Relaxed structures: amorphous Zn66Ga17Ge17 oxide

A learned potential made each cell by melting and quenching, and DFT then relaxed it at 0 K.

A cell of the glass, with its volume free (Ga8Ge7O55Zn29), relaxed in r2SCAN+rVV10:
99
Lattice="10.5957 0 0 0 10.5957 0 0 0 10.5957" pbc="T T T"
O 5.638 1.25 0.041
Zn 2.964 5.196 0.267
O 0.448 9.292 0.263
O 0.591 1.689 0.696
O 8.239 2.235 0.656
Zn 9.184 8.79 0.707
O 2.141 6.948 0.784
Ga 7.314 0.655 0.93
Ge 4.64 2.443 0.887
Zn 3.962 7.755 1.15
O 1.321 4.301 1.245
O 4.629 5.93 1.193
O 7.647 5.351 1.329
O 9.735 6.991 1.552
O 5.753 3.451 1.758
Zn 1.641 2.557 2.049
Zn 7.729 3.526 1.985
Zn 0.811 6.068 1.97
O 8.729 10.386 2.072
O 3.565 1.778 2.159
O 7.232 8.073 2.504
O 3.45 8.986 2.515
Ga 8.278 6.519 2.722
O 6.275 0.247 2.764
Zn 5.14 4.995 2.835
Zn 4.29 10.575 2.867
Ge 7.595 9.62 3.162
Zn 2.284 8.126 3.613
O 8.046 2.576 3.693
O 1.467 6.39 3.788
O 9.134 5.21 3.86
O 1.319 2.21 3.953
O 6.609 5.935 3.973
Zn 9.69 1.75 4.06
Zn 3.486 2.677 4.066
O 4.015 6.228 4.133
O 10.549 0.091 4.219
Zn 6.367 1.699 4.266
O 9.658 7.728 4.344
O 5.29 3.335 4.355
O 3.617 0.701 4.622
Zn 7.576 4.313 4.646
Ga 1.733 0.424 4.877
O 8.138 9.838 4.857
Ge 2.451 5.781 5.136
Ge 5.448 6.757 5.06
O 1.485 9.075 5.129
Ge 10.109 9.223 5.103
Ga 9.716 6.153 5.342
O 5.616 8.458 5.309
O 2.803 4.049 5.385
Zn 0.899 3.423 5.514
O 6.007 0.718 5.921
O 0.622 5.296 6.027
O 10.071 2.211 6.074
Zn 5.195 3.856 6.232
Ga 6.742 9.631 6.181
O 2.796 6.912 6.421
Ga 4.11 0.853 6.511
O 7.215 3.916 6.458
O 5.32 5.809 6.543
O 2.173 0.806 6.665
Zn 8.405 2.552 6.821
O 8.538 6.444 6.778
O 10.156 9.1 6.866
Zn 1.549 8.312 7.041
O 4.481 2.514 7.437
Zn 0.707 1.631 7.584
O 7.6 9.161 7.717
Zn 6.98 5.545 7.768
Ga 9.186 7.766 7.919
Zn 1.056 5.307 8.024
Zn 4.066 6.693 8.064
O 4.744 10.498 8.055
O 7.759 1.739 8.438
O 1.226 3.314 8.392
O 0.37 7.1 8.357
Zn 3.182 3.452 8.511
O 2.789 8.46 8.602
Zn 5.79 1.638 8.661
Zn 8.607 10.562 8.71
O 2.88 5.38 8.845
O 10.439 0.545 8.893
O 5.834 6.779 8.971
O 6.587 4.167 9.264
Ge 3.745 9.757 9.319
Zn 6.622 8.451 9.531
O 9.51 4.311 9.619
Ga 8.058 3.174 9.678
O 8.554 7.542 9.658
O 2.609 0.387 9.906
Zn 1.301 7.762 9.92
Ge 0.874 0.282 10.315
Zn 0.515 3.407 10.258
O 7.706 9.92 10.328
O 3.612 3.304 10.412
O 4.818 9.016 10.47
Zn 6.032 5.515 10.56
Zn 9.057 5.92 10.572

A cell of the glass, with its volume free (Ga8Ge8O58Zn30), relaxed in r2SCAN+rVV10:
104
Lattice="10.8355 0 0 0 10.8355 0 0 0 10.8355" pbc="T T T"
O 2.184 5.704 0.181
Zn 6.531 9.236 0.257
O 7.946 1.555 0.536
O 4.452 2.748 0.499
Ge 8.556 3.205 0.65
O 7.224 4.326 0.689
O 2.613 0.158 0.829
Zn 3.818 9.548 0.962
Zn 0.732 10.342 1.008
Zn 3.785 6.402 1.115
O 7.54 7.802 1.149
O 1.429 8.413 1.122
O 5.705 10.717 1.143
O 9.652 9.776 1.217
Zn 6.589 6.048 1.566
O 9.762 3.693 1.84
O 4.111 8.015 2.055
Ge 4.108 3.238 2.157
Ga 9.05 8.332 2.165
Zn 0.628 2.917 2.283
O 4.647 4.931 2.337
O 0.598 0.989 2.493
O 2.417 3.497 2.63
O 10.061 6.91 2.727
Zn 6.057 0.498 2.885
Zn 1.007 7.853 2.9
O 4.764 2.004 3.218
Zn 8.993 5.259 3.18
O 7.23 6.323 3.465
O 1.792 6.294 3.723
Zn 4.491 8.599 3.748
O 7.685 1.272 3.796
Zn 3.237 5.122 3.813
O 8.82 8.965 3.981
Ge 0.79 0.278 4.071
O 7.37 3.929 4.125
O 6.031 9.761 4.136
O 0.772 9.36 4.155
Ga 8.601 10.69 4.495
O 10.213 4.565 4.584
Zn 7.183 8.006 4.626
Ga 6.18 5.311 4.725
O 10.169 0.755 4.965
Zn 4.263 2.455 5.028
O 4.532 4.459 5.028
Ge 0.762 5.586 4.968
O 5.322 7.125 5.021
O 2.105 0.968 5.052
Ge 7.376 2.506 5.081
O 3.383 8.848 5.376
Zn 10.299 8.534 5.541
O 1.789 4.379 5.727
O 5.955 1.884 5.864
Zn 6.061 10.628 5.871
O 0.335 6.896 6.052
Zn 2.938 10.528 6.237
O 7.952 10.526 6.236
Ge 4.251 7.658 6.343
Zn 1.687 2.484 6.354
Zn 10.012 3.771 6.376
O 8.184 7.688 6.431
O 8.428 2.613 6.527
O 6.611 5.225 6.553
O 3.518 2.611 6.825
Zn 3.664 4.576 6.891
Zn 9.79 0.702 6.953
O 3.21 6.454 7.034
O 4.714 0.027 7.108
Ge 7.853 6.166 7.299
O 10.371 9.611 7.25
O 0.127 2.307 7.384
O 9.286 5.16 7.537
Zn 1.38 6.698 7.672
O 5.157 8.306 7.691
Zn 8.308 9.303 7.721
Zn 4.985 1.91 7.849
O 2.463 10.065 8.075
Ga 8.079 2.516 8.441
O 1.087 4.95 8.605
O 8.834 0.895 8.687
Ga 0.778 9.65 8.653
Ga 4.258 9.927 8.667
O 7.346 6.506 8.949
O 6.373 2.777 9.025
O 3.902 4.379 8.978
O 1.023 7.888 9.124
Zn 0.105 1.945 9.306
Zn 10.071 5.09 9.289
Zn 5.504 7.237 9.29
O 4.457 0.858 9.516
O 7.944 9.249 9.603
Ge 2.334 4.453 9.725
O 9.348 3.312 9.795
O 0.256 0.085 9.922
Zn 5.649 4.308 10.098
O 4.753 8.916 10.143
O 1.786 2.784 10.223
Zn 8.508 7.466 10.229
Zn 8.994 10.77 10.465
Ga 3.133 1.515 10.622
O 10.023 6.401 10.65
Zn 6.047 1.396 10.75
O 5.323 6.092 10.806
Ga 0.868 7.127 10.808

A cell of the glass, with its volume free (Ga6Ge8O54Zn29), relaxed in r2SCAN+rVV10:
97
Lattice="10.5944 0 0 0 10.5944 0 0 0 10.5944" pbc="T T T"
Zn 1.076 9.739 0.001
O 3.88 4.272 0.07
Zn 3.864 10.416 0.071
O 9.968 3.849 0.604
Zn 0.614 6.82 0.617
Zn 6.478 9.028 0.634
O 7.286 4.825 0.651
Zn 3.392 7.595 0.802
O 4.654 8.973 0.963
O 1.659 2.725 1.13
Ge 7.927 6.414 1.09
O 4.517 1.6 1.208
O 2.222 0.265 1.285
Zn 8.841 10.527 1.274
O 1.529 8.377 1.497
Zn 8.482 2.935 1.701
Ge 0.594 4.014 1.826
Zn 3.616 4.727 1.841
O 1.559 5.48 1.824
O 9.546 6.484 1.776
Ge 2.946 1.807 2.079
O 7.093 10.275 2.071
O 9.516 1.399 2.211
O 3.958 6.53 2.388
Zn 6.048 1.384 2.463
O 7.112 6.974 2.568
Ga 2.018 9.685 2.8
O 6.921 3.081 2.907
O 3.312 3.273 3.134
O 3.072 0.737 3.54
O 0.243 3.576 3.493
Zn 2.37 6.705 3.523
Zn 5.418 6.956 3.496
Zn 8.807 6.886 3.649
Zn 9.833 0.829 3.943
Zn 6.836 9.663 3.896
O 0.686 10.178 4.015
O 2.736 8.558 4.192
Ga 6.609 4.201 4.313
O 5.814 0.809 4.458
Zn 1.99 3.768 4.459
O 8.178 5.238 4.588
O 5.086 5.283 4.797
O 5.964 8.245 4.843
Zn 9.668 4.069 4.93
O 9.86 7.795 4.891
O 8.39 10.334 4.918
Ga 4.08 1.067 5.039
O 1.884 5.578 4.969
O 9.441 2.196 5.529
Ga 1.564 9.504 5.532
Zn 7.47 1.39 5.589
Zn 4.277 8.79 5.685
Zn 0.569 6.639 5.838
O 6.977 3.351 5.924
Ga 9.408 9.198 6.01
O 1.377 2.672 6.176
O 3.137 10.413 6.167
O 4.16 2.365 6.336
Ge 4.67 5.796 6.498
O 0.142 10.539 6.593
Zn 7.862 5.033 6.715
O 9.934 5.345 6.744
Ge 10.586 1.693 6.781
O 3.77 7.261 6.754
Zn 6.749 7.956 6.76
O 1.161 8.2 6.792
O 6.304 6.1 7.147
Zn 5.808 2.722 7.302
Ga 2.752 3.167 7.314
O 8.452 8.551 7.412
O 5.5 9.321 7.371
O 3.688 4.731 7.543
O 7.169 1.162 7.561
Zn 3.071 0.406 8.04
Zn 2.419 7.966 8.24
Ge 6.185 10.532 8.383
O 10.19 1.914 8.477
Ge 10.179 5.284 8.525
O 8.543 4.489 8.628
O 2.584 2.161 8.84
O 1.082 4.41 8.792
O 5.921 3.589 8.972
O 4.794 0.786 9.093
Zn 8.715 0.903 9.293
Zn 8.913 8.401 9.282
O 2.486 9.677 9.275
Zn 2.908 5.208 9.396
O 10.15 6.762 9.458
O 7.271 10.08 9.666
Zn 0.889 2.699 9.841
Ge 7.419 3.796 9.816
O 2.4 6.946 9.88
Zn 4.484 2.613 10.018
O 9.793 9.938 10.305
O 7.842 2.234 10.487
O 7.552 7.586 10.463

A cell of the glass, with its volume free (Ga8Ge7O55Zn29), relaxed in r2SCAN+rVV10:
99
Lattice="10.6071 0 0 0 10.6071 0 0 0 10.6071" pbc="T T T"
Zn 9.982 0.855 0.032
O 7.012 9.143 0.217
Zn 7.353 7.24 0.311
Ga 2.593 6.144 0.35
O 7.453 3.036 0.638
Zn 10.255 6.808 0.622
O 0.914 1.838 0.679
O 9.933 4.451 0.73
O 4.244 9.78 0.915
Zn 5.799 3.921 1.059
O 4.193 2.896 1.368
O 8.792 7.523 1.521
O 1.583 9.35 1.581
Zn 8.471 9.392 1.602
O 9.166 0.593 1.799
O 3.68 6.68 1.77
Zn 4.467 0.948 1.884
Zn 7.665 1.79 2.1
O 0.889 6.164 2.119
Zn 3.443 8.658 2.229
Zn 0.331 1.415 2.488
Ga 10.391 4.751 2.52
Zn 2.74 3.037 2.604
O 6.213 0.641 2.679
O 6.101 5.105 2.684
O 0.803 3.323 3.096
Ga 4.386 5.796 3.188
O 3.134 1.238 3.358
Zn 1.204 7.286 3.619
O 7.886 9.18 3.595
O 8.964 5.277 3.659
O 4.987 8.986 3.741
O 7.586 2.821 3.776
Ge 7.345 4.537 3.817
Ge 6.375 10.003 3.891
O 3.54 4.29 3.964
O 2.591 8.499 4.04
O 0.306 0.428 4.128
Zn 9.585 9.695 4.13
Zn 2.163 10.371 4.194
Zn 1.619 4.083 4.795
O 4.502 6.473 4.899
O 10.491 8.214 4.868
O 1.002 5.827 5.039
Zn 9.729 6.433 5.115
Zn 3.562 1.717 5.274
Ga 4.061 8.306 5.311
O 6.65 4.88 5.395
O 6.567 0.22 5.46
Zn 7.07 2.106 5.609
Zn 0.096 1.499 5.736
Ga 4.615 4.677 5.658
O 1.737 2.553 5.904
O 5.082 2.814 5.878
O 3.134 10.549 6.017
O 9.003 2.336 6.221
O 5.625 8.617 6.393
Zn 1.022 8.858 6.379
Zn 2.084 6.17 6.708
O 2.777 7.959 6.748
O 8.705 6.281 6.778
O 3.365 4.753 7.029
Zn 7.107 7.502 7.029
O 0.302 0.036 7.139
Zn 7.492 4.7 7.115
Ge 6.285 10.115 7.207
O 7.862 9.296 7.589
O 6.36 1.215 7.741
Zn 1.936 3.496 7.665
O 6.068 5.99 7.726
Zn 2.253 0.379 7.761
Zn 4.798 2.401 7.779
O 10.408 8.182 7.812
O 0.687 5.486 7.891
Ga 9.351 2.458 8.001
Ge 9.949 6.533 8.121
Ga 9.563 9.853 8.277
O 3.045 2.002 8.506
Zn 3.637 8.295 8.468
O 7.99 3.609 8.561
O 0.342 2.96 8.728
O 5.223 9.484 8.699
O 8.875 0.969 9.044
Ge 5.22 5.512 9.163
O 2.396 9.633 9.203
O 5.049 3.769 9.261
O 3.874 6.596 9.524
Zn 7.081 1.942 9.56
O 8.983 6.367 9.575
O 10.277 9.603 10.077
Zn 3.526 2.736 10.2
Zn 8.25 4.582 10.275
O 1.3 7.303 10.274
Ge 5.544 9.998 10.383
O 5.602 1.123 10.457
Ga 0.659 3.482 10.473
O 6.375 5.648 10.544
Ge 1.339 9.105 10.493
O 2.262 4.373 10.587

A cell of the glass, with its volume free (Ga8Ge7O55Zn29), relaxed in r2SCAN+rVV10:
99
Lattice="10.524 0 0 0 10.524 0 0 0 10.524" pbc="T T T"
O 4.489 3.288 0.108
O 1.711 6.563 0.119
Zn 3.025 4.837 0.184
O 7.427 2.968 0.434
Zn 7.145 6.963 0.4
O 0.489 9.478 0.539
O 9.946 3.076 0.839
O 8.843 0.204 0.925
Zn 10.458 6.713 0.863
O 5.717 0.244 1.021
Ge 8.389 4.317 1.116
O 8.881 7.803 1.324
Zn 5.346 2.385 1.526
O 6.852 5.364 1.488
O 3.305 8.731 1.451
O 1.343 1.157 1.87
Zn 2.622 7.063 2.008
Ga 4.921 9.36 1.955
Zn 7.45 0.674 2.082
O 3.449 5.336 2.062
O 6.01 7.849 2.111
Ge 0.24 2.535 2.277
Zn 10.37 10.125 2.3
O 0.847 6.975 2.685
O 8.946 4.494 2.801
O 3.724 2.454 2.891
O 1.33 3.824 2.874
O 6.605 2.238 2.992
Ga 6.042 6.105 2.985
Zn 7.903 8.349 2.993
Ga 2.643 0.867 3.239
Ge 3.208 4.09 3.278
Zn 0.099 5.305 3.256
O 9.674 1.743 3.408
O 4.253 10.378 3.459
Zn 8.186 2.974 3.783
O 9.505 9.257 3.808
O 7.116 10.199 3.791
O 5.056 4.792 3.936
O 1.689 9.743 3.968
Zn 5.701 0.98 4.23
O 7.238 6.859 4.258
Zn 0.328 7.897 4.295
O 4.449 7.569 4.745
Zn 3.465 9.119 4.839
O 1.92 1.546 4.866
O 10.344 6.024 5.008
O 2.749 4.318 5.069
Ga 8.546 10.34 5.102
Zn 4.07 5.873 5.428
Zn 5.917 3.779 5.479
O 7.879 4.073 5.477
Zn 8.468 6.004 5.463
Zn 6.209 8.079 5.537
O 4.992 2.075 5.63
Ge 1.225 10.357 5.636
Ga 3.196 2.44 5.877
O 7.842 1.531 5.992
O 10.147 0.402 6.122
Zn 0.952 4.88 6.074
O 0.796 8.557 6.082
O 7.651 9.186 6.236
O 2.883 10.283 6.396
Ge 8.711 2.958 6.659
O 10.435 3.314 6.655
O 5.017 4.922 6.796
O 8.766 6.685 7.294
Zn 6.296 1.13 7.38
O 5.797 7.484 7.394
Ga 10.458 7.58 7.407
O 2.649 2.677 7.552
O 0.976 6.051 7.624
Zn 7.567 8.299 7.945
Zn 9.494 0.104 7.966
O 5.299 10.12 8.068
Ge 5.37 5.995 8.159
Ga 3.509 10.003 8.161
O 8.219 3.434 8.26
O 5.211 2.453 8.376
Zn 0.845 2.945 8.384
Zn 8.62 5.319 8.64
O 7.77 0.674 8.748
Zn 2.367 6.65 8.707
O 2.503 8.594 8.662
O 9.789 8.803 8.67
O 10.515 1.36 9.084
Ge 3.583 2.493 9.184
O 6.683 5.505 9.22
O 4.009 5.901 9.242
O 3.058 0.771 9.513
Zn 6.28 3.568 9.506
Zn 6.308 10.261 9.744
O 2.086 3.37 9.846
O 7.345 8.557 9.846
Zn 8.81 1.789 10.073
Zn 1.262 0.702 10.362
O 9.149 5.467 10.502
Zn 2.094 8.616 10.498
Ga 9.138 9.11 10.486

A cell of the glass, with its volume free (Ga8Ge8O58Zn30), relaxed in r2SCAN+rVV10:
104
Lattice="10.8078 0 0 0 10.8078 0 0 0 10.8078" pbc="T T T"
O 4.517 5.497 0.045
O 4.89 8.966 0.526
O 7.069 0.293 0.594
O 1.894 7.807 0.563
O 10.001 4.131 0.74
Zn 3.088 9.53 0.676
Zn 7.883 7.274 0.754
O 7.409 3.028 0.911
Zn 4.644 3.525 0.896
O 2.747 3.391 1.067
Zn 10.534 2.329 1.297
O 9.732 7.378 1.285
Zn 4.785 6.175 1.943
Zn 10.007 5.539 2
O 6.554 7.17 2.085
Zn 5.932 9.127 2.084
O 2.633 10.44 2.276
Zn 7.735 0.742 2.395
Ga 1.675 7.383 2.369
O 9.64 1.107 2.542
O 5.348 4.348 2.463
Ga 6.997 3.613 2.607
Zn 1.891 4.076 2.628
O 1.001 2.378 2.931
O 0.914 5.745 2.875
O 3.437 7.232 2.872
Zn 9.444 8.676 2.851
O 7.766 9.652 2.881
O 8.237 5.019 3.11
O 0.523 8.562 3.256
O 7.098 2.116 3.634
Ge 3.627 10.731 3.622
Ga 7.188 6.49 3.702
O 5.077 9.696 3.754
O 4.089 1.617 3.938
Ge 10.642 1.558 3.947
O 2.858 4.441 4.271
O 8.317 7.74 4.531
O 5.627 6.338 4.579
Zn 4.028 7.556 4.643
Zn 7.008 9.398 4.646
Zn 9.048 4.386 4.846
Ge 3.387 2.909 4.926
Ga 1.105 9.137 4.892
O 0.096 0.121 4.973
O 10.02 2.745 5.101
Zn 1.432 5.716 5.079
O 2.734 10.172 5.097
Zn 6.519 2.45 5.406
O 10.278 5.729 5.488
O 2.011 7.538 5.647
O 1.98 2.291 5.783
O 7.416 4.275 5.871
O 4.71 3.323 6.046
Zn 5.707 5.127 5.997
Ga 9.427 7.264 5.996
O 6.416 10.379 6.127
O 10.593 8.676 6.222
O 4.646 8.185 6.314
Zn 0.488 3.413 6.434
Zn 2.156 0.61 6.634
Zn 4.511 10.009 6.569
O 7.731 1.822 6.815
Zn 10.155 10.536 6.764
O 1.704 4.886 6.966
O 8.2 6.914 7.316
O 3.951 0.76 7.424
Ge 7.265 0.301 7.471
Ga 1.518 7.847 7.504
Zn 8.076 3.628 7.56
Zn 3.404 4.254 7.576
O 5.002 5.454 7.814
O 1.785 9.683 7.756
Ga 4.618 7.295 7.875
O 8.654 10.125 7.878
O 0.456 0.964 7.984
O 9.991 3.859 7.961
Zn 0.348 5.364 8.412
O 0.137 7.247 8.643
O 2.962 7.302 8.603
O 6.02 8.137 8.748
Ge 7.668 7.499 8.826
O 6.24 0.473 8.919
Zn 10.198 2.3 9.019
O 3.059 2.919 8.991
Ga 4.101 1.302 9.159
O 7.079 3.483 9.244
Ge 1.278 10.662 9.174
Zn 5.846 4.99 9.564
O 8.694 1.478 9.823
Zn 9.019 10.401 9.936
O 2.812 0.137 10.011
O 1.491 5.006 9.971
O 7.595 6.071 9.959
O 8.152 8.651 10.11
Zn 6.138 9.702 10.16
O 0.084 9.902 10.2
Ge 1.959 3.368 10.328
Zn 2.87 6.404 10.324
Ge 6.968 1.827 10.388
O 0.739 2.094 10.419
O 5.139 2.077 10.513
Zn 8.466 4.275 10.5
Zn 0.091 7.902 10.502
